Relaxed structures from a DFT study of these cases:
- the reaction NH2* + aniline → NHPh* + NH3 on amorphous Si3N4 with 4.3 NH2 and 4.3 NH per nm²
- the reaction aniline → NHPh* + H* (by N-H scission, opening one of the surface's Si-N bonds) on amorphous Si3N4 with 4.3 NH2 and 4.3 NH per nm²
- aniline adsorbed on amorphous Si3N4 with 4.3 NH2 and 4.3 NH per nm²

They can include metastable forms and reference structures, such as a clean host or a free molecule. Learned potentials proposed many of the starting structures, and made any amorphous part.

A slab (C6H35N47Si31), relaxed in r2SCAN+rVV10 with the first 39 atoms held:
119
Lattice="10.7284 0 0 0.5929 10.8538 0 0 0 30" pbc="T T F"
H 2.188 4.547 6
H 5.754 2.33 6.18
H 10.494 4.26 6.169
H 3.997 7.335 6.398
H 6.981 8.052 6.418
H 3.483 2.948 6.589
H 6.258 10.457 6.727
H 5.228 4.858 6.786
Si 1.007 4.578 6.898
H 1.956 8.568 7.009
H 10.335 1.802 7.178
N 3.734 6.919 7.282
Si 5.192 1.868 7.478
N 3.711 2.662 7.536
N 8.811 6.255 7.483
H 2.967 10.382 7.474
N 5.474 0.144 7.553
H 8.732 0.884 7.606
H 11.187 8.916 7.608
N 0.959 6.191 7.706
Si 7.428 7.49 7.714
N 8.138 0.096 7.828
Si 4.791 5.75 7.882
Si 2.231 7.385 7.867
N 10.335 8.554 8.019
N 1.193 3.546 8.276
Si 10.277 6.88 8.401
N 3.258 10.443 8.433
Si 10.619 2.415 8.501
N 6.178 6.616 8.522
Si 6.696 0.455 8.708
N 6.376 2.136 8.84
Si 2.89 3.427 8.774
Si 9.291 9.658 8.783
Si 8.696 4.95 8.914
N 7.897 8.588 8.904
N 9.094 3.269 8.985
N 3.942 4.813 9.137
N 2.371 7.853 9.543
Si 2.257 0.794 9.617
N 0.536 1.143 9.573
Si 3.484 9.261 9.631
Si 7.498 3.029 9.839
N 9.804 5.958 9.786
N 7.273 4.739 9.891
N 3.08 2.257 9.991
N 4.978 8.628 10.006
Si 6.638 8.912 10.039
Si 6.427 6.2 10.218
N 7.096 10.527 10.337
N 9.641 10.526 10.319
Si 3.918 5.1 10.821
N 3.416 10.557 10.811
Si 10.517 0.278 10.911
Si 1.963 7.066 11.098
N 7.042 7.588 11.097
N 5.013 6.284 11.249
N 2.292 5.346 11.263
Si 10.034 5.74 11.448
N 7.788 2.46 11.464
Si 8.414 10.339 11.504
Si 3.648 2.448 11.615
N 4.633 3.791 11.592
Si 4.703 7.945 11.62
N 0.951 9.69 11.627
N 10.531 4.113 11.832
N 11.107 7.054 11.753
N 3.031 7.993 12.141
N 4.731 1.27 12.237
N 10.465 1.355 12.297
Si 9.429 2.786 12.29
Si 4.368 10.707 12.267
Si 1.469 4.262 12.394
Si 10.628 8.568 12.415
N 8.951 8.868 12.38
Si 6.435 1.782 12.531
H 5.065 4.036 12.475
N 8.718 6.018 12.503
N 2.22 2.693 12.567
Si 7.912 7.505 12.556
N 5.261 9.283 12.591
Si 2.145 9.364 12.834
N 7.354 0.385 12.896
Si 1.268 1.412 13.245
H 8.62 5.342 13.254
N 2.932 10.831 13.323
H 5.692 9.097 13.492
H 7.637 10.606 13.627
N 6.193 2.841 13.853
N 9 3.242 13.913
N 0.867 8.777 13.88
N 1.625 4.977 13.951
N 7.024 7.614 14.029
H 6.861 3.535 14.145
H 1.317 5.932 14.058
H 6.454 6.827 14.309
H 5.32 2.85 14.354
H 9.85 3.454 14.428
H 8.84 0.395 14.5
H 8.508 2.542 14.456
H 1.011 8.041 14.558
H 1.348 4.408 14.74
N 0.821 1.899 14.838
H 7.518 7.974 14.839
H 10.526 10.126 15.003
H 10.782 1.387 15.269
N 9.79 10.761 15.318
H 1.605 1.883 15.479
H 6.696 0.758 15.642
C 8.786 10.109 16.021
C 7.496 10.657 16.116
H 10.037 8.469 16.625
C 9.041 8.896 16.678
C 6.498 9.997 16.819
H 5.507 10.434 16.868
C 8.039 8.252 17.39
C 6.756 8.788 17.459
H 8.262 7.316 17.889
H 5.975 8.278 18.008

A slab (C6H35N47Si31), relaxed in r2SCAN+rVV10 with the first 39 atoms held:
119
Lattice="10.7284 0 0 0.5929 10.8538 0 0 0 30" pbc="T T F"
H 2.188 4.547 6
H 5.754 2.33 6.18
H 10.494 4.26 6.169
H 3.997 7.335 6.398
H 6.981 8.052 6.418
H 3.483 2.948 6.589
H 6.258 10.457 6.727
H 5.228 4.858 6.786
Si 1.007 4.578 6.898
H 1.956 8.568 7.009
H 10.335 1.802 7.178
N 3.734 6.919 7.282
Si 5.192 1.868 7.478
N 3.711 2.662 7.536
N 8.811 6.255 7.483
H 2.967 10.382 7.474
N 5.474 0.144 7.553
H 8.732 0.884 7.606
H 11.187 8.916 7.608
N 0.959 6.191 7.706
Si 7.428 7.49 7.714
N 8.138 0.096 7.828
Si 4.791 5.75 7.882
Si 2.231 7.385 7.867
N 10.335 8.554 8.019
N 1.193 3.546 8.276
Si 10.277 6.88 8.401
N 3.258 10.443 8.433
Si 10.619 2.415 8.501
N 6.178 6.616 8.522
Si 6.696 0.455 8.708
N 6.376 2.136 8.84
Si 2.89 3.427 8.774
Si 9.291 9.658 8.783
Si 8.696 4.95 8.914
N 7.897 8.588 8.904
N 9.094 3.269 8.985
N 3.942 4.813 9.137
N 2.371 7.853 9.543
Si 2.254 0.795 9.613
N 0.534 1.14 9.565
Si 3.473 9.263 9.64
Si 7.495 3.032 9.845
N 9.789 5.977 9.784
N 7.279 4.751 9.903
N 3.074 2.26 9.993
N 4.974 8.641 9.993
Si 6.624 8.931 10.008
Si 6.407 6.204 10.217
N 7.102 10.532 10.339
N 9.651 10.513 10.306
Si 3.926 5.073 10.828
N 3.393 10.563 10.816
Si 10.525 0.263 10.902
Si 2.004 7.064 11.112
N 6.943 7.641 11.144
N 4.998 6.274 11.229
N 2.31 5.332 11.295
Si 10.043 5.753 11.437
N 7.783 2.465 11.466
Si 8.431 10.295 11.489
Si 3.645 2.435 11.62
N 4.64 3.77 11.608
Si 4.783 7.947 11.631
N 0.956 9.674 11.623
N 10.511 4.112 11.774
N 0.411 7.035 11.752
N 3.078 8.012 12.142
N 4.719 1.243 12.23
N 10.464 1.353 12.277
Si 9.432 2.774 12.268
N 8.967 8.818 12.324
Si 4.328 10.699 12.285
Si 1.426 4.231 12.366
Si 10.64 8.545 12.406
Si 6.431 1.743 12.531
H 5.082 3.985 12.5
N 8.76 6.044 12.535
N 2.204 2.686 12.57
Si 7.892 7.493 12.568
N 5.221 9.281 12.7
N 7.26 0.275 12.851
Si 2.134 9.344 12.851
H 6.181 9.574 12.863
H 8.434 5.251 13.075
Si 1.255 1.384 13.255
N 2.907 10.817 13.337
H 7.63 0.062 13.766
N 6.225 2.834 13.826
N 9.075 3.258 13.896
N 0.848 8.764 13.874
N 1.289 4.822 14
N 6.997 7.442 14.017
H 7.035 3.351 14.142
H 0.93 5.767 14.072
H 6.163 7.967 14.22
H 9.837 3.803 14.288
H 2.146 4.764 14.537
H 5.655 2.524 14.603
H 8.791 2.549 14.563
H 0.967 8.073 14.601
H 7.241 6.782 14.736
N 0.829 1.631 14.914
H 0.607 2.586 15.166
H 9.715 9.816 15.179
H 9.985 0.372 15.536
H 1.571 1.303 15.521
H 7.331 9.617 15.608
N 9.776 10.639 15.758
C 7.374 10.601 16.065
C 8.029 0.384 16.189
H 5.265 10.71 16.381
C 5.622 0.368 16.503
C 8.063 1.655 16.793
H 9.022 2.144 16.932
C 5.663 1.631 17.089
C 6.897 2.261 17.233
H 4.758 2.107 17.444
H 6.954 3.237 17.702

A slab (C6H35N47Si31), relaxed in r2SCAN+rVV10 with the first 39 atoms held:
119
Lattice="10.7284 0 0 0.5929 10.8538 0 0 0 30" pbc="T T F"
H 2.188 4.547 6
H 5.754 2.33 6.18
H 10.494 4.26 6.169
H 3.997 7.335 6.398
H 6.981 8.052 6.418
H 3.483 2.948 6.589
H 6.258 10.457 6.727
H 5.228 4.858 6.786
Si 1.007 4.578 6.898
H 1.956 8.568 7.009
H 10.335 1.802 7.178
N 3.734 6.919 7.282
Si 5.192 1.868 7.478
N 3.711 2.662 7.536
N 8.811 6.255 7.483
H 2.967 10.382 7.474
N 5.474 0.144 7.553
H 8.732 0.884 7.606
H 11.187 8.916 7.608
N 0.959 6.191 7.706
Si 7.428 7.49 7.714
N 8.138 0.096 7.828
Si 4.791 5.75 7.882
Si 2.231 7.385 7.867
N 10.335 8.554 8.019
N 1.193 3.546 8.276
Si 10.277 6.88 8.401
N 3.258 10.443 8.433
Si 10.619 2.415 8.501
N 6.178 6.616 8.522
Si 6.696 0.455 8.708
N 6.376 2.136 8.84
Si 2.89 3.427 8.774
Si 9.291 9.658 8.783
Si 8.696 4.95 8.914
N 7.897 8.588 8.904
N 9.094 3.269 8.985
N 3.942 4.813 9.137
N 2.371 7.853 9.543
Si 2.255 0.798 9.613
N 0.535 1.135 9.56
Si 3.48 9.263 9.635
Si 7.497 3.029 9.836
N 9.801 5.963 9.787
N 7.273 4.74 9.89
N 3.071 2.263 9.999
N 4.98 8.652 10.04
Si 6.645 8.911 10.039
Si 6.421 6.198 10.215
N 7.1 10.527 10.346
N 9.644 10.516 10.316
Si 3.916 5.096 10.823
N 3.407 10.562 10.809
Si 10.523 0.263 10.899
Si 1.957 7.07 11.107
N 7.04 7.583 11.089
N 5.005 6.286 11.236
N 2.289 5.346 11.269
Si 10.026 5.743 11.449
N 7.79 2.456 11.451
Si 8.422 10.333 11.51
Si 3.654 2.448 11.623
N 4.626 3.795 11.603
Si 4.702 7.937 11.634
N 0.956 9.674 11.615
N 10.518 4.105 11.809
N 11.101 7.052 11.765
N 4.741 1.259 12.223
N 3.031 7.986 12.158
N 10.484 1.352 12.27
Si 9.429 2.766 12.271
Si 4.372 10.704 12.252
Si 1.449 4.253 12.373
Si 10.621 8.573 12.431
N 8.94 8.856 12.371
Si 6.451 1.775 12.539
H 5.079 4.019 12.486
N 8.719 6.014 12.52
Si 7.898 7.495 12.548
N 2.222 2.698 12.587
N 5.269 9.266 12.643
Si 2.132 9.364 12.846
N 7.394 0.394 12.892
Si 1.27 1.395 13.231
H 8.559 5.276 13.2
N 2.947 10.823 13.321
H 5.243 9.074 13.639
H 7.875 10.693 13.727
N 6.192 2.864 13.814
N 9.007 3.217 13.897
N 1.529 5 13.939
N 0.846 8.816 13.881
H 1.085 5.909 13.998
N 6.997 7.445 14.038
H 6.892 3.501 14.159
H 8.509 2.505 14.421
H 5.404 2.769 14.437
H 9.849 3.43 14.421
H 3.451 5.652 14.515
H 4.957 6.478 14.632
H 7.316 6.696 14.641
H 6.984 8.295 14.585
H 1.212 4.415 14.704
H 0.95 8.171 14.651
N 0.784 1.825 14.837
N 4.268 5.884 15.076
H 10.708 1.304 15.166
H 1.527 1.696 15.514
H 3.062 3.595 15.605
C 4.745 4.896 15.9
C 4.006 3.719 16.122
H 6.537 5.95 16.464
C 5.974 5.029 16.568
C 4.492 2.721 16.953
H 3.904 1.82 17.099
C 6.454 4.018 17.387
C 5.725 2.85 17.586
H 7.408 4.152 17.885
H 6.102 2.066 18.229

A slab (C6H35N47Si31), relaxed in r2SCAN+rVV10 with the first 39 atoms held:
119
Lattice="10.7284 0 0 0.5929 10.8538 0 0 0 30" pbc="T T F"
H 2.188 4.547 6
H 5.754 2.33 6.18
H 10.494 4.26 6.169
H 3.997 7.335 6.398
H 6.981 8.052 6.418
H 3.483 2.948 6.589
H 6.258 10.457 6.727
H 5.228 4.858 6.786
Si 1.007 4.578 6.898
H 1.956 8.568 7.009
H 10.335 1.802 7.178
N 3.734 6.919 7.282
Si 5.192 1.868 7.478
N 3.711 2.662 7.536
N 8.811 6.255 7.483
H 2.967 10.382 7.474
N 5.474 0.144 7.553
H 8.732 0.884 7.606
H 11.187 8.916 7.608
N 0.959 6.191 7.706
Si 7.428 7.49 7.714
N 8.138 0.096 7.828
Si 4.791 5.75 7.882
Si 2.231 7.385 7.867
N 10.335 8.554 8.019
N 1.193 3.546 8.276
Si 10.277 6.88 8.401
N 3.258 10.443 8.433
Si 10.619 2.415 8.501
N 6.178 6.616 8.522
Si 6.696 0.455 8.708
N 6.376 2.136 8.84
Si 2.89 3.427 8.774
Si 9.291 9.658 8.783
Si 8.696 4.95 8.914
N 7.897 8.588 8.904
N 9.094 3.269 8.985
N 3.942 4.813 9.137
N 2.371 7.853 9.543
Si 2.263 0.795 9.618
N 0.54 1.138 9.561
Si 3.486 9.261 9.63
Si 7.496 3.029 9.838
N 9.8 5.965 9.785
N 7.276 4.742 9.895
N 3.074 2.264 10.003
N 4.979 8.628 10
Si 6.637 8.918 10.038
Si 6.421 6.201 10.215
N 7.102 10.531 10.344
N 9.645 10.522 10.313
Si 3.92 5.095 10.822
N 3.426 10.558 10.81
Si 10.524 0.269 10.896
Si 1.967 7.071 11.1
N 7.023 7.595 11.107
N 5.008 6.284 11.236
N 2.295 5.346 11.272
Si 10.037 5.746 11.444
N 7.789 2.457 11.456
Si 8.425 10.333 11.508
Si 3.657 2.45 11.628
N 4.635 3.795 11.604
Si 4.71 7.941 11.619
N 0.963 9.682 11.607
N 10.523 4.108 11.803
N 0.386 7.051 11.759
N 3.036 7.997 12.14
N 4.742 1.267 12.244
N 10.485 1.359 12.268
Si 9.431 2.772 12.269
Si 4.378 10.706 12.267
Si 1.449 4.257 12.373
Si 10.638 8.574 12.42
N 8.962 8.856 12.363
Si 6.453 1.772 12.546
H 5.086 4.033 12.482
N 8.745 6.032 12.525
Si 7.916 7.507 12.549
N 2.229 2.709 12.596
N 5.246 9.273 12.608
Si 2.143 9.372 12.833
N 7.382 0.38 12.894
Si 1.268 1.403 13.231
H 8.553 5.304 13.205
N 2.94 10.838 13.316
H 5.847 9.148 13.416
H 7.883 10.678 13.732
N 6.21 2.854 13.839
N 9.011 3.222 13.894
N 1.513 4.999 13.945
N 0.862 8.812 13.872
H 0.965 5.845 14.037
N 7.015 7.626 14.024
H 6.249 6.963 14.139
H 6.9 3.515 14.157
H 3.345 5.962 14.263
H 8.528 2.503 14.42
H 5.399 2.799 14.431
H 9.854 3.448 14.413
H 0.971 8.146 14.623
H 1.297 4.369 14.71
N 4.166 6.354 14.727
N 0.785 1.839 14.837
H 4.108 7.359 14.811
H 7.593 7.586 14.855
H 10.715 1.315 15.176
H 3.587 3.85 15.293
H 1.533 1.723 15.51
C 4.545 5.68 15.878
C 4.207 4.328 16.045
H 5.582 7.349 16.752
C 5.328 6.299 16.861
C 4.655 3.623 17.153
H 4.384 2.579 17.262
C 5.769 5.583 17.964
C 5.442 4.24 18.12
H 6.37 6.084 18.714
H 5.79 3.686 18.983

A slab (C6H35N47Si31), relaxed in r2SCAN+rVV10 with the first 39 atoms held:
119
Lattice="10.7284 0 0 0.5929 10.8538 0 0 0 30" pbc="T T F"
H 2.188 4.547 6
H 5.754 2.33 6.18
H 10.494 4.26 6.169
H 3.997 7.335 6.398
H 6.981 8.052 6.418
H 3.483 2.948 6.589
H 6.258 10.457 6.727
H 5.228 4.858 6.786
Si 1.007 4.578 6.898
H 1.956 8.568 7.009
H 10.335 1.802 7.178
N 3.734 6.919 7.282
Si 5.192 1.868 7.478
N 3.711 2.662 7.536
N 8.811 6.255 7.483
H 2.967 10.382 7.474
N 5.474 0.144 7.553
H 8.732 0.884 7.606
H 11.187 8.916 7.608
N 0.959 6.191 7.706
Si 7.428 7.49 7.714
N 8.138 0.096 7.828
Si 4.791 5.75 7.882
Si 2.231 7.385 7.867
N 10.335 8.554 8.019
N 1.193 3.546 8.276
Si 10.277 6.88 8.401
N 3.258 10.443 8.433
Si 10.619 2.415 8.501
N 6.178 6.616 8.522
Si 6.696 0.455 8.708
N 6.376 2.136 8.84
Si 2.89 3.427 8.774
Si 9.291 9.658 8.783
Si 8.696 4.95 8.914
N 7.897 8.588 8.904
N 9.094 3.269 8.985
N 3.942 4.813 9.137
N 2.371 7.853 9.543
Si 2.262 0.794 9.618
N 0.541 1.14 9.561
Si 3.485 9.26 9.629
Si 7.496 3.029 9.839
N 9.801 5.962 9.787
N 7.274 4.742 9.893
N 3.075 2.263 10.002
N 4.979 8.624 9.996
Si 6.637 8.918 10.037
Si 6.423 6.201 10.218
N 7.101 10.53 10.344
N 9.643 10.53 10.31
Si 3.918 5.096 10.821
N 3.427 10.557 10.809
Si 10.523 0.273 10.894
Si 1.964 7.068 11.099
N 7.022 7.596 11.109
N 5.01 6.281 11.248
N 2.293 5.344 11.266
Si 10.036 5.743 11.448
N 7.787 2.459 11.459
Si 8.427 10.336 11.505
Si 3.655 2.448 11.626
N 4.636 3.793 11.599
Si 4.709 7.943 11.616
N 0.963 9.682 11.595
N 10.528 4.112 11.822
N 11.112 7.05 11.763
N 3.034 7.996 12.135
N 4.742 1.266 12.239
N 10.483 1.359 12.269
Si 9.432 2.776 12.278
Si 4.379 10.705 12.266
Si 1.461 4.263 12.39
Si 10.641 8.576 12.418
N 8.967 8.861 12.355
Si 6.453 1.769 12.544
H 5.085 4.04 12.473
N 8.725 6.024 12.51
Si 7.924 7.512 12.546
N 2.23 2.705 12.596
N 5.242 9.272 12.606
Si 2.141 9.378 12.82
N 7.383 0.38 12.892
Si 1.267 1.403 13.232
H 8.578 5.323 13.229
N 2.942 10.836 13.315
H 5.853 9.132 13.406
H 7.881 10.679 13.73
N 6.199 2.813 13.87
N 8.999 3.224 13.899
N 0.865 8.822 13.865
N 1.569 4.994 13.958
N 7.064 7.683 14.037
H 1.037 5.845 14.088
H 6.837 3.533 14.168
H 5.307 2.827 14.335
H 6.412 6.957 14.314
H 8.508 2.51 14.425
H 9.836 3.455 14.426
H 3.163 6.719 14.519
H 0.983 8.176 14.633
H 1.394 4.363 14.731
N 0.777 1.827 14.837
H 7.651 7.882 14.838
H 3.687 8.23 15.048
H 10.704 1.301 15.163
H 4.121 4.701 15.285
N 3.521 7.265 15.294
H 1.52 1.704 15.515
C 4.759 5.288 15.939
C 4.536 6.67 16.02
H 5.925 3.625 16.614
C 5.769 4.695 16.685
C 5.351 7.431 16.871
H 5.183 8.501 16.943
C 6.583 5.456 17.518
C 6.36 6.828 17.603
H 7.372 4.989 18.093
H 6.981 7.436 18.252

A slab (C6H35N47Si31), relaxed in r2SCAN+rVV10 with the first 39 atoms held:
119
Lattice="10.7284 0 0 0.5929 10.8538 0 0 0 30" pbc="T T F"
H 2.188 4.547 6
H 5.754 2.33 6.18
H 10.494 4.26 6.169
H 3.997 7.335 6.398
H 6.981 8.052 6.418
H 3.483 2.948 6.589
H 6.258 10.457 6.727
H 5.228 4.858 6.786
Si 1.007 4.578 6.898
H 1.956 8.568 7.009
H 10.335 1.802 7.178
N 3.734 6.919 7.282
Si 5.192 1.868 7.478
N 3.711 2.662 7.536
N 8.811 6.255 7.483
H 2.967 10.382 7.474
N 5.474 0.144 7.553
H 8.732 0.884 7.606
H 11.187 8.916 7.608
N 0.959 6.191 7.706
Si 7.428 7.49 7.714
N 8.138 0.096 7.828
Si 4.791 5.75 7.882
Si 2.231 7.385 7.867
N 10.335 8.554 8.019
N 1.193 3.546 8.276
Si 10.277 6.88 8.401
N 3.258 10.443 8.433
Si 10.619 2.415 8.501
N 6.178 6.616 8.522
Si 6.696 0.455 8.708
N 6.376 2.136 8.84
Si 2.89 3.427 8.774
Si 9.291 9.658 8.783
Si 8.696 4.95 8.914
N 7.897 8.588 8.904
N 9.094 3.269 8.985
N 3.942 4.813 9.137
N 2.371 7.853 9.543
Si 2.263 0.795 9.616
N 0.541 1.139 9.561
Si 3.483 9.262 9.627
Si 7.495 3.03 9.839
N 9.799 5.965 9.788
N 7.275 4.743 9.894
N 3.079 2.262 9.997
N 4.982 8.632 9.979
Si 6.638 8.926 10.032
Si 6.421 6.201 10.216
N 7.104 10.534 10.343
N 9.646 10.522 10.311
Si 3.916 5.093 10.821
N 3.427 10.558 10.807
Si 10.526 0.266 10.895
Si 1.968 7.07 11.103
N 6.997 7.608 11.121
N 5.004 6.282 11.233
N 2.296 5.346 11.285
N 7.784 2.458 11.458
Si 10.035 5.747 11.451
Si 8.429 10.335 11.508
Si 3.654 2.447 11.623
N 4.631 3.793 11.602
Si 4.736 7.95 11.595
N 0.968 9.677 11.603
N 10.521 4.111 11.818
N 0.388 7.05 11.765
N 3.051 7.998 12.135
N 4.742 1.268 12.24
N 10.476 1.353 12.268
Si 9.428 2.772 12.273
Si 4.377 10.708 12.264
Si 1.453 4.251 12.388
Si 10.641 8.573 12.423
N 8.966 8.856 12.356
Si 6.449 1.77 12.546
H 5.093 4.029 12.474
N 8.725 6.034 12.513
N 2.22 2.691 12.577
Si 7.91 7.516 12.559
N 5.245 9.279 12.599
Si 2.146 9.374 12.834
N 7.381 0.381 12.895
Si 1.264 1.396 13.226
H 8.552 5.319 13.212
N 2.942 10.838 13.314
H 5.878 9.153 13.384
H 7.877 10.675 13.73
N 6.192 2.842 13.851
N 8.998 3.212 13.898
H 3.832 6.987 13.866
N 0.867 8.818 13.87
N 1.56 4.923 13.978
N 7.032 7.677 14.035
H 1.165 5.842 14.127
H 6.872 3.507 14.179
H 6.257 7.048 14.244
H 8.534 2.478 14.422
H 5.349 2.79 14.396
H 9.834 3.459 14.418
H 3.702 5.505 14.51
N 4.165 6.402 14.631
H 1.287 4.294 14.724
H 0.973 8.2 14.661
N 0.778 1.82 14.834
H 7.6 7.794 14.864
H 10.7 1.298 15.157
H 4.068 8.999 15.181
H 1.521 1.675 15.508
C 3.858 6.97 15.87
C 3.854 8.361 16.033
H 3.587 5.084 16.864
C 3.586 6.163 16.981
C 3.578 8.922 17.271
H 3.573 10.001 17.373
C 3.315 6.735 18.216
C 3.306 8.117 18.373
H 3.102 6.093 19.063
H 3.091 8.559 19.337

A slab (H28N46Si31), relaxed in r2SCAN+rVV10 with the first 39 atoms held:
105
Lattice="10.7284 0 0 0.5929 10.8538 0 0 0 30" pbc="T T F"
H 2.188 4.547 6
H 5.754 2.33 6.18
H 10.494 4.26 6.169
H 3.997 7.335 6.398
H 6.981 8.052 6.418
H 3.483 2.948 6.589
H 6.258 10.457 6.727
H 5.228 4.858 6.786
Si 1.007 4.578 6.898
H 1.956 8.568 7.009
H 10.335 1.802 7.178
N 3.734 6.919 7.282
Si 5.192 1.868 7.478
N 3.711 2.662 7.536
N 8.811 6.255 7.483
H 2.967 10.382 7.474
N 5.474 0.144 7.553
H 8.732 0.884 7.606
H 11.187 8.916 7.608
N 0.959 6.191 7.706
Si 7.428 7.49 7.714
N 8.138 0.096 7.828
Si 4.791 5.75 7.882
Si 2.231 7.385 7.867
N 10.335 8.554 8.019
N 1.193 3.546 8.276
Si 10.277 6.88 8.401
N 3.258 10.443 8.433
Si 10.619 2.415 8.501
N 6.178 6.616 8.522
Si 6.696 0.455 8.708
N 6.376 2.136 8.84
Si 2.89 3.427 8.774
Si 9.291 9.658 8.783
Si 8.696 4.95 8.914
N 7.897 8.588 8.904
N 9.094 3.269 8.985
N 3.942 4.813 9.137
N 2.371 7.853 9.543
Si 2.262 0.795 9.617
N 0.54 1.136 9.559
Si 3.485 9.261 9.629
Si 7.498 3.028 9.839
N 9.795 5.971 9.783
N 7.276 4.74 9.895
N 3.078 2.261 9.998
N 4.979 8.625 9.997
Si 6.638 8.918 10.039
Si 6.423 6.198 10.214
N 7.103 10.531 10.345
N 9.649 10.519 10.317
Si 3.92 5.09 10.826
N 3.427 10.559 10.809
Si 10.53 0.269 10.902
Si 1.965 7.061 11.102
N 7.033 7.589 11.098
N 5.012 6.28 11.247
N 2.295 5.337 11.282
Si 10.031 5.746 11.437
N 7.793 2.456 11.459
Si 8.428 10.337 11.51
Si 3.648 2.446 11.628
N 4.632 3.788 11.603
Si 4.704 7.942 11.611
N 0.964 9.678 11.616
N 10.512 4.111 11.774
N 11.11 7.047 11.761
N 3.037 7.985 12.143
N 4.74 1.269 12.249
N 10.494 1.36 12.269
Si 9.448 2.765 12.264
Si 4.38 10.703 12.266
Si 1.427 4.235 12.37
Si 10.638 8.571 12.425
N 8.959 8.86 12.375
Si 6.455 1.772 12.542
H 5.102 4.007 12.476
N 8.732 6.028 12.514
Si 7.917 7.51 12.541
N 2.21 2.694 12.579
N 5.267 9.274 12.583
Si 2.146 9.356 12.838
N 7.389 0.387 12.899
H 8.535 5.307 13.197
Si 1.286 1.379 13.269
N 2.95 10.811 13.322
H 5.759 9.114 13.455
H 7.867 10.673 13.726
N 6.219 2.888 13.821
N 9.086 3.231 13.906
N 0.865 8.795 13.877
N 1.298 4.839 13.993
N 7.028 7.626 14.033
H 1.11 5.829 14.084
H 7.014 3.385 14.196
H 6.386 6.869 14.235
H 9.861 3.762 14.3
H 8.833 2.473 14.528
H 5.483 2.714 14.487
H 2.049 4.571 14.614
H 0.974 8.111 14.612
H 7.618 7.767 14.844
N 0.958 1.624 14.929
H 0.215 2.219 15.25
H 1.044 0.797 15.5

A slab (C6H32N46Si31), relaxed in r2SCAN+rVV10 with the first 39 atoms held:
115
Lattice="10.7284 0 0 0.5929 10.8538 0 0 0 30" pbc="T T F"
H 2.188 4.547 6
H 5.754 2.33 6.18
H 10.494 4.26 6.169
H 3.997 7.335 6.398
H 6.981 8.052 6.418
H 3.483 2.948 6.589
H 6.258 10.457 6.727
H 5.228 4.858 6.786
Si 1.007 4.578 6.898
H 1.956 8.568 7.009
H 10.335 1.802 7.178
N 3.734 6.919 7.282
Si 5.192 1.868 7.478
N 3.711 2.662 7.536
N 8.811 6.255 7.483
H 2.967 10.382 7.474
N 5.474 0.144 7.553
H 8.732 0.884 7.606
H 11.187 8.916 7.608
N 0.959 6.191 7.706
Si 7.428 7.49 7.714
N 8.138 0.096 7.828
Si 4.791 5.75 7.882
Si 2.231 7.385 7.867
N 10.335 8.554 8.019
N 1.193 3.546 8.276
Si 10.277 6.88 8.401
N 3.258 10.443 8.433
Si 10.619 2.415 8.501
N 6.178 6.616 8.522
Si 6.696 0.455 8.708
N 6.376 2.136 8.84
Si 2.89 3.427 8.774
Si 9.291 9.658 8.783
Si 8.696 4.95 8.914
N 7.897 8.588 8.904
N 9.094 3.269 8.985
N 3.942 4.813 9.137
N 2.371 7.853 9.543
Si 2.262 0.795 9.616
N 0.539 1.139 9.567
Si 3.487 9.26 9.627
Si 7.498 3.028 9.839
N 9.798 5.967 9.783
N 7.274 4.739 9.892
N 3.076 2.262 10
N 4.98 8.623 9.997
Si 6.639 8.917 10.04
Si 6.425 6.199 10.215
N 7.102 10.531 10.346
N 9.645 10.52 10.317
Si 3.918 5.095 10.823
N 3.434 10.559 10.803
Si 10.525 0.265 10.902
Si 1.966 7.064 11.104
N 7.036 7.589 11.098
N 5.013 6.281 11.248
N 2.295 5.34 11.278
Si 10.036 5.745 11.44
N 7.793 2.459 11.461
Si 8.424 10.337 11.512
Si 3.655 2.448 11.624
N 4.635 3.791 11.596
Si 4.704 7.943 11.613
N 0.967 9.679 11.611
N 10.525 4.11 11.791
N 11.111 7.05 11.761
N 3.037 7.99 12.143
N 4.743 1.271 12.249
N 10.481 1.354 12.282
Si 9.44 2.779 12.273
Si 4.385 10.703 12.257
Si 1.441 4.249 12.393
Si 10.638 8.574 12.425
N 8.959 8.861 12.374
Si 6.456 1.776 12.547
H 5.104 4.021 12.465
N 8.727 6.022 12.505
Si 7.92 7.507 12.541
N 2.225 2.696 12.589
N 5.27 9.276 12.581
Si 2.146 9.363 12.842
N 7.39 0.39 12.901
Si 1.278 1.382 13.226
H 8.584 5.322 13.224
N 2.952 10.827 13.305
H 5.763 9.117 13.453
H 7.865 10.677 13.728
N 6.214 2.866 13.841
N 9.045 3.272 13.895
N 0.861 8.811 13.873
N 1.354 4.891 13.992
N 7.036 7.633 14.033
H 1.231 5.89 14.079
H 6.927 3.505 14.154
H 9.853 3.693 14.349
H 6.387 6.886 14.251
H 5.386 2.833 14.412
H 8.628 2.579 14.504
H 2.035 4.558 14.662
H 0.95 8.177 14.652
N 0.791 1.715 14.846
H 7.617 7.798 14.844
H 3.458 1.72 14.965
H 10.538 1.647 15.057
C 2.974 2.158 15.829
C 1.57 2.167 15.896
H 4.813 2.629 16.812
C 3.731 2.661 16.878
C 0.969 2.677 17.056
H 10.613 2.687 17.126
C 3.125 3.18 18.017
C 1.736 3.175 18.097
H 3.722 3.569 18.832
H 1.242 3.567 18.978
